Relaxed surfaces of Si6P2S (Pmma)

Miller indices refer to the conventional cell with roughly a = 3.7 Å, b = 11.2 Å, c = 10.5 Å. A slab's termination, or an adsorbate's site, needn't be the most stable one. Unless it was free, the lattice is the bulk crystal's, which may come from another functional.

A (001) slab (8 P, 4 S and 24 Si atoms), relaxed in r2SCAN:
36
Lattice="7.4151 0 0 0 10.9603 0 0 0 22.5992" pbc="T T F"
Si 4.063 10.957 6.736
Si 1.843 10.957 7.529
P 0.967 2.006 7.844
P 4.606 2.012 7.826
P 0.967 8.948 7.844
P 4.606 8.942 7.826
Si 6.461 1.853 9.176
S 2.74 5.477 9.225
S 6.553 5.477 9.169
Si 6.461 9.101 9.176
Si 2.846 1.944 9.262
Si 2.846 9.01 9.262
Si 6.514 3.8 10.531
Si 6.514 7.154 10.531
Si 2.756 3.844 10.631
Si 2.756 7.109 10.631
Si 2.796 10.957 10.58
Si 6.486 10.957 10.596
Si 4.666 3.844 11.933
Si 4.666 7.109 11.933
Si 0.907 3.8 12.033
Si 0.907 7.154 12.033
Si 0.935 10.957 11.968
Si 4.626 10.957 11.983
Si 4.576 1.944 13.302
S 4.681 5.477 13.338
Si 4.576 9.01 13.302
Si 0.961 1.853 13.388
S 0.869 5.477 13.394
Si 0.961 9.101 13.388
P 2.816 2.012 14.737
P 6.455 2.006 14.72
P 2.816 8.942 14.737
P 6.455 8.948 14.72
Si 5.579 10.957 15.035
Si 3.358 10.957 15.827

A (131) slab (20 P, 10 S and 60 Si atoms), relaxed in r2SCAN:
90
Lattice="10.9432 0 0 3.7683 15.1539 0 0 0 26.1727" pbc="T T F"
Si 9.848 3.895 6.762
S 12.199 9.538 6.8
Si 3.711 12.532 7.408
Si 13.373 14.488 7.636
Si 10.415 1.554 7.651
Si 12.473 7.629 7.786
P 11.183 14.036 7.817
Si 6.266 2.727 8.148
P 4.366 3.683 8.186
Si 11.488 5.441 8.167
P 6.817 14.223 8.159
Si 13.118 10.942 8.274
P 8.123 4.018 8.392
Si 1.478 0.75 8.598
S 3.418 7.639 8.784
Si 6.475 0.572 9.029
S 10.754 7.481 9.207
Si 5.271 12.87 9.201
Si 2.887 2.471 9.413
Si 11.757 12.495 9.413
Si 9.204 2.373 9.545
Si 2.818 9.391 9.909
Si 8.201 14.906 9.875
Si 1.599 4.348 10.018
P 9.852 11.564 10.237
Si 4.246 14.578 10.33
P 6.057 11.156 10.552
P 7.464 1.573 10.777
Si 11.839 8.47 10.903
Si 13.153 13.586 11.03
Si 10.641 3.462 11.069
P 3.686 1.386 11.268
Si 8.924 13.258 11.393
S 2.839 5.366 11.471
Si 4.196 10.329 11.587
S 9.327 4.988 11.836
Si 10.492 10.117 11.883
Si 1.773 0.324 12.022
Si 11.833 15.098 12.204
Si 6.993 12.329 12.295
Si 12.501 6.827 12.401
P 8.565 9.119 12.555
Si 13.811 11.988 12.607
Si 11.333 2.025 12.824
P 4.842 8.685 13.038
P 9.87 14.396 13.135
Si 10.554 5.903 13.349
Si 11.844 11.093 13.565
P 6.147 13.962 13.618
Si 9.386 1.1 13.772
Si 7.718 10.753 13.878
Si 2.878 7.983 13.969
Si 9.17 7.604 14.151
S 1.617 2.939 14.337
Si 4.22 12.964 14.29
Si 10.515 12.752 14.585
S 8.105 2.562 14.701
Si 5.787 9.824 14.779
P 7.257 6.541 14.905
Si 11.245 4.465 15.103
Si 12.502 9.495 15.143
Si 13.816 14.612 15.27
P 3.479 6.354 15.396
P 8.654 11.925 15.62
Si 10.465 8.503 15.843
P 4.859 11.517 15.936
Si 9.344 3.579 16.155
Si 6.511 8.175 16.298
Si 11.894 13.69 16.263
Si 1.739 5.554 16.627
Si 8.056 5.457 16.76
Si 2.955 10.586 16.76
S 0.189 0.447 16.965
Si 9.44 10.211 16.972
Si 4.468 7.355 17.144
S 7.525 0.289 17.389
Si 9.465 7.178 17.574
P 2.82 3.91 17.78
Si 12.537 12.139 17.899
Si 10.399 2.487 18.006
P 6.578 4.244 17.987
Si 4.677 5.201 18.025
P 7.894 8.858 18.013
Si 9.414 0.298 18.387
P 3.529 9.045 18.355
Si 11.471 6.373 18.522
Si 12.281 8.593 18.536
Si 11.001 10.55 18.764
Si 1.096 4.032 19.411
S 13.456 13.544 19.372

A (102) slab (16 P, 8 S and 48 Si atoms), relaxed in r2SCAN:
72
Lattice="10.9603 0 0 0 12.6882 0 0 0 25.2545" pbc="T T F"
S 5.48 8.529 6.664
Si 0 10.04 6.722
P 1.146 1.376 6.993
P 9.814 1.376 6.993
Si 0 3.332 7.013
Si 3.774 9.831 6.952
Si 7.186 9.831 6.952
Si 1.766 8.747 7.52
Si 9.194 8.747 7.52
S 5.48 1.09 8.944
Si 1.799 1.248 9.183
Si 9.162 1.248 9.183
Si 0 10.437 9.17
Si 0 4.133 9.271
P 2.032 7.319 9.265
P 8.929 7.319 9.265
Si 3.789 10.473 9.26
Si 7.171 10.473 9.26
Si 3.77 0.072 9.796
Si 7.19 0.072 9.796
Si 0 6.439 9.816
P 2.029 3.372 9.954
P 8.931 3.372 9.954
Si 0 12.667 9.952
Si 1.888 9.407 10.208
Si 9.073 9.407 10.208
S 5.48 9.533 10.215
Si 3.785 0 12.179
Si 7.175 0 12.179
S 5.48 3.209 12.228
Si 1.904 3.316 12.218
Si 9.057 3.316 12.218
Si 0 6.339 12.177
Si 0 12.649 12.278
P 2.027 9.334 12.479
P 8.933 9.334 12.479
P 2.027 5.521 12.775
P 8.933 5.521 12.775
Si 0 2.206 12.977
Si 1.904 11.539 13.037
Si 9.057 11.539 13.037
S 5.48 11.646 13.027
Si 3.785 2.167 13.075
Si 7.175 2.167 13.075
Si 0 8.516 13.077
S 5.48 5.322 15.039
Si 1.888 5.448 15.046
Si 9.073 5.448 15.046
Si 0 2.188 15.302
P 2.029 11.483 15.301
P 8.931 11.483 15.301
Si 0 8.416 15.439
Si 3.77 2.095 15.458
Si 7.19 2.095 15.458
Si 3.789 4.382 15.994
Si 7.171 4.382 15.994
P 2.032 7.536 15.989
P 8.929 7.536 15.989
Si 0 10.722 15.984
Si 1.799 0.918 16.072
Si 9.162 0.918 16.072
Si 0 4.418 16.084
S 5.48 1.077 16.311
Si 1.766 6.108 17.735
Si 9.194 6.108 17.735
Si 0 11.523 18.241
P 1.146 0.791 18.262
P 9.814 0.791 18.262
Si 3.774 5.023 18.303
Si 7.186 5.023 18.303
Si 0 4.815 18.532
S 5.48 6.326 18.591

A (131) slab (20 P, 10 S and 60 Si atoms), relaxed in r2SCAN:
90
Lattice="10.9432 0 0 3.7683 15.1539 0 0 0 26.1978" pbc="T T F"
Si 2.55 2.784 6.74
P 4.131 1.039 6.933
P 5.935 5.136 6.973
Si 4.255 13.785 7.203
S 4.823 10.02 7.444
Si 4.008 4.416 7.908
Si 6.958 3.599 8.05
Si 3.307 8.645 8.047
Si 2.392 0.057 8.09
Si 10.83 4.208 8.144
S 12.352 9.599 8.197
Si 13.485 14.517 8.532
Si 5.489 1.873 8.617
Si 2.888 6.401 8.599
Si 4.161 11.84 8.563
Si 1.35 2.139 8.837
P 11.319 13.895 8.956
P 8.795 4.086 9.258
P 7.18 13.643 9.424
Si 11.85 5.738 9.729
Si 13.21 10.938 9.655
Si 10.553 1.001 9.875
P 4.66 3.536 9.905
S 4.031 7.869 10.049
Si 6.481 0.423 10.111
Si 5.385 12.695 10.418
Si 2.755 2.601 10.649
S 10.653 7.362 10.563
Si 11.806 12.494 10.679
Si 9.155 2.524 10.86
Si 8.266 14.729 11.062
Si 2.842 9.322 11.258
Si 4.089 14.45 11.354
Si 1.625 4.419 11.532
P 9.913 11.49 11.464
P 7.273 1.666 11.83
P 6.073 11.096 11.892
Si 11.859 8.284 12.111
P 3.519 1.23 12.296
Si 13.117 13.544 12.318
Si 10.543 3.588 12.444
Si 8.96 13.176 12.641
S 3.005 5.306 12.922
Si 4.2 10.276 12.917
Si 1.606 0.283 13.083
Si 10.593 10.053 13.115
Si 7.999 0.06 13.281
S 9.194 5.03 13.276
Si 7.007 12.314 13.557
Si 12.6 6.748 13.754
P 8.68 9.106 13.902
Si 13.794 11.946 13.88
Si 11.284 2.052 14.086
P 9.895 14.394 14.306
P 4.926 8.67 14.367
Si 10.574 5.917 14.665
P 6.055 14 14.734
Si 11.879 11.04 14.843
Si 9.358 1.014 14.94
Si 7.702 10.761 15.136
Si 3.044 7.812 15.338
Si 9.444 7.735 15.548
Si 4.161 12.996 15.519
S 1.546 2.974 15.635
Si 10.582 12.795 15.78
S 8.169 2.468 16.148
Si 5.718 9.913 16.087
P 7.539 6.8 16.293
Si 12.59 9.335 16.323
Si 11.293 4.598 16.469
Si 13.701 14.552 16.543
P 8.788 11.847 16.773
P 3.404 6.25 16.939
P 4.648 11.595 17.241
Si 10.85 8.197 17.36
Si 9.312 3.935 17.599
Si 6.71 8.463 17.581
Si 11.807 13.65 17.634
Si 13.425 10.973 17.666
S 10.79 0.737 18.001
Si 12.313 6.129 18.053
Si 5.241 6.737 18.148
Si 9.808 10.279 18.108
Si 8.892 1.691 18.151
Si 8.192 5.92 18.29
S 7.376 0.316 18.753
Si 11.712 11.705 18.995
P 6.264 5.2 19.225
P 8.068 9.297 19.264
Si 9.65 7.552 19.458

A (111) slab (16 P, 8 S and 48 Si atoms), relaxed in r2SCAN with the first 29 atoms held:
72
Lattice="10.9432 0 0 1.2561 11.5021 0 0 0 27.0728" pbc="T T F"
S 4.145 6.861 11.132
Si 2.859 8.593 11.197
Si 0.909 5.025 11.392
S 10.567 6.757 11.458
P 8.655 3.083 11.634
Si 5.747 0.866 11.897
P 4.801 2.906 12.189
Si 4.141 10.282 12.219
Si 1.592 0.722 12.349
Si 0.909 8.209 12.406
Si 10.57 10.178 12.548
Si 2.885 2.382 13.366
Si 1.603 4.351 13.508
Si 10.607 0.335 13.565
Si 9.314 2.278 13.694
P 8.655 9.654 13.725
Si 6.452 0.192 14.017
P 4.801 9.477 14.28
S 2.888 5.803 14.456
Si 1.603 7.535 14.521
Si 10.596 3.967 14.716
S 9.311 5.699 14.782
P 7.399 2.025 14.958
Si 5.747 11.31 15.221
P 3.544 1.848 15.513
Si 2.885 9.224 15.543
Si 10.596 7.151 15.73
Si 1.592 11.167 15.673
Si 9.314 9.12 15.872
P 9.736 0.171 7.171
Si 1.44 3.5 7.266
P 5.846 0.516 7.42
S 1.384 7.557 7.677
Si 9.108 2.106 7.822
S 5.623 7.795 7.783
Si 2.386 5.64 7.968
Si 4.69 5.804 7.972
P 10.321 3.918 8.297
Si 4.422 9.479 8.325
Si 6.863 2.164 8.424
Si 4.146 0.126 8.731
Si 2.668 2.007 8.843
Si 2.216 9.125 8.975
P 5.944 4.281 9.131
Si 11.83 11.176 9.156
Si 4.082 3.395 10.113
Si 0.951 1.32 10.231
Si 2.881 5.374 10.237
P 9.934 10.723 10.401
Si 10.595 3.249 10.457
Si 7.702 1.301 10.588
P 5.949 10.642 10.842
Si 1.641 1.385 16.637
Si 0.377 3.386 16.868
P 7.303 8.478 16.899
Si 8.17 1.131 16.999
Si 10.727 10.611 16.988
Si 6.463 10.558 17.352
P 3.263 8.646 17.749
S 1.539 4.895 17.899
Si 11.092 6.629 17.952
Si 4.231 10.615 18.139
Si 9.63 2.595 18.266
Si 1.055 8.811 18.363
P 6.52 0.48 18.489
Si 8.644 8.283 18.7
P 2.144 1.032 18.847
S 8.399 4.264 18.972
Si 11.058 10.637 19.393
Si 9.41 6.173 19.491
Si 10.914 1.154 19.795
Si 8.761 10.352 19.81
